Relaxed structures: R-3 BaSnF6(11-20) on R-3m BaGeF6(11-20)

1 cell of BaSnF6(11-20) on 1 of BaGeF6(11-20), with [1-10-1] along [1-10-1]; the film is strained by −0.7% and −3.6% in the plane and +1.3% along its normal. The learned potential PET-MAD placed the film on the substrate, for up to three pairs of terminations. DFT then relaxed up to 6 Å on each side of the interface, with the rest of the substrate held and the rest of the film rigid, and the same atoms of each slab alone.

The interface (10 Ba, 60 F, 5 Ge and 5 Sn atoms), relaxed in r2SCAN+rVV10:
80
Lattice="4.8121 0 0 -1.3614 6.157 0 0 0 50.4" pbc="T T F"
F 0.606 2.369 7.207
F 2.842 3.779 7.205
F 2.554 1.449 8.418
Ge 1.726 3.074 8.391
F 0.902 4.699 8.421
Ba -1.359 6.154 8.557
F 0.619 2.46 9.702
F 2.837 3.693 9.699
F 3.557 0.586 10.906
F -0.105 5.569 10.907
Ba 4.131 3.077 12.097
F 1.678 1.641 12.152
F 1.775 4.512 12.154
Ge 1.046 6.155 12.167
F 3.565 0.587 13.408
F -0.114 5.57 13.408
F 0.566 2.491 14.536
F 2.884 3.666 14.536
Ba 0 0 15.789
F 2.461 1.429 15.789
Ge 1.725 3.079 15.789
F 0.99 4.728 15.789
F 0.566 2.491 17.043
F 2.884 3.666 17.043
F 3.565 0.587 18.171
F -0.114 5.57 18.171
F 1.786 4.457 19.325
Ba 4.135 3.042 19.442
Ge 1.074 6.103 19.418
F 1.688 1.583 19.525
F 3.655 0.482 20.629
F -0.018 5.469 20.709
F 2.672 3.728 21.729
F 0.38 2.56 21.98
F 2.414 1.384 22.811
Ge 1.726 3.025 23.091
Ba 3.435 6.112 23.056
F 1.003 4.662 23.356
F 3.084 3.501 24.167
F 0.79 2.316 24.46
F 3.344 0.787 25.274
F -0.493 5.59 25.641
F 1.744 4.318 26.369
Ba 4.109 3.029 26.729
Sn 1.035 6.1 26.778
F 1.665 1.726 27.165
F 3.946 0.469 27.867
F 0.096 5.238 28.276
F 2.604 3.891 28.962
F 0.135 2.521 29.39
F 2.4 1.239 30.031
Sn 1.695 3.022 30.476
Ba 3.42 6.101 30.469
F 0.985 4.807 30.908
F 3.264 3.527 31.556
F 0.785 2.144 31.992
F 3.286 0.813 32.657
F -0.553 5.587 33.092
F 1.726 4.307 33.741
Ba 4.102 3.018 34.178
Sn 1.015 6.096 34.178
F 1.666 1.728 34.615
F 3.944 0.448 35.264
F 0.105 5.223 35.699
F 2.606 3.892 36.365
F 0.128 2.508 36.8
F 2.406 1.229 37.449
Sn 1.698 3.016 37.869
Ba 3.414 6.097 37.95
F 0.99 4.788 38.346
F 3.269 3.512 38.954
F 0.803 2.152 39.401
F 3.228 0.792 40.167
F -0.52 5.606 40.562
F 1.798 4.345 41.251
Ba 4.123 2.993 41.51
Sn 0.991 6.098 41.752
F 1.613 1.739 42.157
F 3.885 0.574 42.781
F 0.088 5.039 43.13

The strained slab of R-3 BaSnF6(11-20) alone (5 Ba, 30 F and 5 Sn atoms), relaxed in r2SCAN+rVV10:
40
Lattice="4.8121 0 0 -1.3614 6.157 0 0 0 32" pbc="T T F"
F 3.291 0.978 7.078
F -0.503 5.463 7.431
F 1.769 4.296 8.057
Sn 1.029 6.091 8.46
Ba 4.071 3.036 8.678
F 1.588 1.691 8.94
F 3.902 0.43 9.638
F 0.148 5.241 10.034
F 2.588 3.879 10.781
F 0.123 2.519 11.225
F 2.398 1.245 11.845
Ba 3.422 6.094 12.245
Sn 1.69 3.018 12.312
F 0.981 4.803 12.729
F 3.259 3.523 13.378
F 0.781 2.14 13.813
F 3.282 0.809 14.479
F -0.557 5.582 14.914
F 1.721 4.303 15.563
Ba 4.098 3.014 16
Sn 1.011 6.092 16
F 1.662 1.724 16.437
F 3.94 0.444 17.085
F 0.1 5.219 17.521
F 2.601 3.888 18.186
F 0.124 2.504 18.621
F 2.402 1.225 19.27
Sn 1.694 3.012 19.691
Ba 3.41 6.093 19.772
F 0.986 4.784 20.168
F 3.265 3.508 20.776
F 0.798 2.148 21.223
F 3.223 0.788 21.989
F -0.524 5.602 22.384
F 1.793 4.341 23.073
Ba 4.119 2.989 23.331
Sn 0.986 6.094 23.574
F 1.608 1.736 23.979
F 3.88 0.57 24.603
F 0.084 5.035 24.951
